Relaxed structures: P42/mnm CrO2(100) on Fm-3m Pd(110)

5 cells of CrO2(100) on 6 of Pd(110), with [011] along [1-10]; the film is strained by +4.4% and −3.8% in the plane and −0.3% along its normal. The learned potential PET-MAD placed the film on the substrate, for up to three pairs of terminations. DFT then relaxed up to 6 Å on each side of the interface, with the rest of the substrate held and the rest of the film rigid, and the same atoms of each slab alone.

The interface (30 Cr, 60 O and 54 Pd atoms), relaxed in r2SCAN+rVV10:
144
Lattice="-5.5115 0 0 -2.7557 -11.6917 0 0 0 38.4" pbc="T T F"
Pd -5.504 -7.795 6.611
Pd -2.748 -7.795 6.611
Pd -5.504 -3.897 6.611
Pd -2.748 -3.897 6.611
Pd -5.504 0 6.611
Pd -2.748 0 6.611
Pd -6.882 -9.742 7.88
Pd -4.127 -9.742 7.88
Pd -6.882 -5.845 7.88
Pd -4.127 -5.845 7.88
Pd -4.127 -1.948 7.88
Pd -1.371 -1.948 7.88
Pd -8.261 -11.69 9.293
Pd -5.505 -11.69 9.293
Pd -5.505 -7.793 9.293
Pd -2.749 -7.793 9.293
Pd -5.505 -3.895 9.293
Pd -2.749 -3.895 9.293
Pd -6.888 -9.742 10.665
Pd -4.133 -9.742 10.665
Pd -6.888 -5.845 10.665
Pd -4.133 -5.845 10.665
Pd -4.133 -1.948 10.665
Pd -1.377 -1.948 10.665
Pd -5.511 -7.794 12.013
Pd -2.756 -7.794 12.013
Pd -5.512 -3.897 12.013
Pd -2.756 -3.897 12.013
Pd -2.756 0 12.013
Pd 0 0 12.013
Pd -4.139 -9.75 13.414
Pd -6.897 -9.747 13.416
Pd -4.136 -5.852 13.397
Pd -1.386 -5.856 13.4
Pd -4.141 -1.941 13.402
Pd -1.379 -1.939 13.402
Pd -2.764 -11.683 14.81
Pd -5.527 -7.806 14.785
Pd -2.771 -7.819 14.78
Pd -5.526 -3.908 14.759
Pd -2.768 -3.878 14.773
Pd -2.766 0.001 14.782
Pd -4.179 -5.849 16.132
Pd -1.418 -5.824 16.136
Pd -1.371 -1.975 16.149
Pd -6.931 -9.771 16.215
Pd -4.14 -9.747 16.195
Pd -4.122 -1.942 16.156
Pd -5.582 -7.79 17.483
Pd -2.859 -7.719 17.479
Pd -5.531 -3.936 17.486
Pd -2.755 -3.862 17.513
Pd -2.717 -0.018 17.49
Pd -5.438 -0.128 17.584
O -2.64 -6.415 19.089
O -4.172 -3.914 19.084
O -4.691 -10.856 19.172
O -6.301 -8.537 19.224
O -5.806 -1.45 19.162
Cr -6.063 -10.072 20.198
Cr -3.939 -5.473 20.2
Cr -5.538 -3.038 20.159
Cr -1.677 -0.729 20.21
Cr -2.224 -7.774 20.262
O -2.346 -9.503 20.811
O -1.737 -2.482 20.819
O -5.595 -4.797 20.853
O -3.405 -0.122 20.853
O -3.915 -7.161 20.972
O -6.635 -7.111 21.444
O -2.781 -4.783 21.385
O -4.435 -2.439 21.419
O -5.004 -9.466 21.471
O -0.597 -0.102 21.455
Cr -6.708 -5.433 22.339
Cr -2.848 -3.116 22.306
Cr -4.491 -0.767 22.327
Cr -3.403 -10.128 22.355
Cr -5.035 -7.778 22.375
O -7.313 -10.788 23.138
O -1.26 -3.766 23.13
O -2.898 -1.446 23.126
O -3.457 -8.468 23.174
O -5.121 -6.106 23.16
O -6.224 -8.458 23.65
O -2.367 -6.122 23.636
O -4.017 -3.791 23.626
O -5.664 -1.449 23.642
O -4.57 -10.808 23.651
Cr -6.148 -10.111 24.519
Cr -2.284 -7.768 24.521
Cr -3.937 -5.427 24.518
Cr -5.592 -3.094 24.509
Cr -1.736 -0.762 24.513
O -7.723 -9.425 25.366
O -3.865 -7.087 25.366
O -5.519 -4.749 25.366
O -1.661 -2.41 25.366
O -3.314 -0.072 25.366
O -4.967 -9.425 25.828
O -6.621 -7.087 25.828
O -2.763 -4.749 25.828
O -4.416 -2.41 25.828
O -0.558 -0.072 25.828
Cr -3.379 -10.133 26.696
Cr -5.033 -7.795 26.696
Cr -6.686 -5.456 26.696
Cr -2.828 -3.118 26.696
Cr -4.481 -0.78 26.696
O -7.303 -10.841 27.563
O -3.445 -8.502 27.563
O -5.098 -6.164 27.563
O -1.24 -3.826 27.563
O -2.893 -1.487 27.563
O -4.547 -10.841 28.025
O -6.2 -8.502 28.025
O -2.342 -6.164 28.025
O -3.996 -3.826 28.025
O -5.649 -1.487 28.025
Cr -6.135 -10.133 28.892
Cr -2.277 -7.795 28.892
Cr -3.93 -5.456 28.892
Cr -5.584 -3.118 28.892
Cr -1.726 -0.78 28.892
O -7.723 -9.425 29.759
O -3.865 -7.087 29.759
O -5.519 -4.749 29.759
O -1.661 -2.41 29.759
O -3.314 -0.072 29.759
O -4.967 -9.425 30.222
O -6.621 -7.087 30.222
O -2.763 -4.749 30.222
O -4.416 -2.41 30.222
O -0.558 -0.072 30.222
Cr -3.379 -10.133 31.089
Cr -5.033 -7.795 31.089
Cr -6.686 -5.456 31.089
Cr -2.828 -3.118 31.089
Cr -4.481 -0.78 31.089
O -7.303 -10.841 31.956
O -3.445 -8.502 31.956
O -5.098 -6.164 31.956
O -1.24 -3.826 31.956
O -2.893 -1.487 31.956

The strained slab of P42/mnm CrO2(100) alone (30 Cr and 60 O atoms), relaxed in r2SCAN+rVV10:
90
Lattice="-5.5115 0 0 -2.7557 -11.6917 0 0 0 25.92" pbc="T T F"
O -4.968 -11.133 6.566
O -6.621 -8.792 6.566
O -2.763 -6.456 6.566
O -4.417 -4.116 6.566
O -0.558 -1.778 6.566
Cr -6.216 -10.235 7.537
Cr -2.357 -7.896 7.535
Cr -4.012 -5.558 7.537
Cr -5.664 -3.219 7.535
Cr -1.807 -0.882 7.535
O -2.537 -9.619 8.223
O -4.191 -7.282 8.222
O -5.844 -4.942 8.224
O -1.986 -2.605 8.222
O -3.64 -0.266 8.223
O -5.191 -9.592 8.8
O -6.845 -7.254 8.799
O -2.987 -4.916 8.8
O -4.64 -2.578 8.799
O -0.782 -0.239 8.8
Cr -3.572 -10.236 9.692
Cr -5.226 -7.897 9.692
Cr -1.367 -5.559 9.691
Cr -3.021 -3.221 9.692
Cr -4.674 -0.882 9.692
O -7.502 -10.914 10.504
O -3.644 -8.576 10.504
O -5.297 -6.237 10.504
O -1.44 -3.899 10.504
O -3.093 -1.56 10.505
O -4.744 -10.926 11.005
O -6.398 -8.588 11.005
O -2.54 -6.25 11.004
O -4.193 -3.912 11.005
O -5.847 -1.573 11.004
Cr -6.319 -10.232 11.878
Cr -2.461 -7.893 11.878
Cr -4.114 -5.555 11.878
Cr -5.768 -3.217 11.878
Cr -1.91 -0.878 11.878
O -2.389 -9.55 12.729
O -4.043 -7.211 12.729
O -5.696 -4.873 12.729
O -1.838 -2.535 12.729
O -3.492 -0.196 12.729
O -5.145 -9.55 13.191
O -6.799 -7.211 13.191
O -2.941 -4.873 13.191
O -4.594 -2.535 13.191
O -0.736 -0.196 13.191
Cr -3.557 -10.257 14.058
Cr -5.21 -7.919 14.058
Cr -1.352 -5.581 14.058
Cr -3.006 -3.242 14.058
Cr -4.659 -0.904 14.058
O -7.48 -10.965 14.925
O -3.622 -8.627 14.925
O -5.276 -6.288 14.925
O -1.418 -3.95 14.925
O -3.071 -1.611 14.925
O -4.725 -10.965 15.388
O -6.378 -8.627 15.388
O -2.52 -6.288 15.388
O -4.173 -3.95 15.388
O -5.827 -1.611 15.388
Cr -6.313 -10.257 16.255
Cr -2.455 -7.919 16.255
Cr -4.108 -5.581 16.255
Cr -5.762 -3.242 16.255
Cr -1.904 -0.904 16.255
O -2.389 -9.55 17.122
O -4.043 -7.211 17.122
O -5.696 -4.873 17.122
O -1.838 -2.535 17.122
O -3.492 -0.196 17.122
O -5.145 -9.55 17.584
O -6.799 -7.211 17.584
O -2.941 -4.873 17.584
O -4.594 -2.535 17.584
O -0.736 -0.196 17.584
Cr -3.557 -10.257 18.452
Cr -5.21 -7.919 18.452
Cr -1.352 -5.581 18.452
Cr -3.006 -3.242 18.452
Cr -4.659 -0.904 18.452
O -7.48 -10.965 19.319
O -3.622 -8.627 19.319
O -5.276 -6.288 19.319
O -1.418 -3.95 19.319
O -3.071 -1.611 19.319
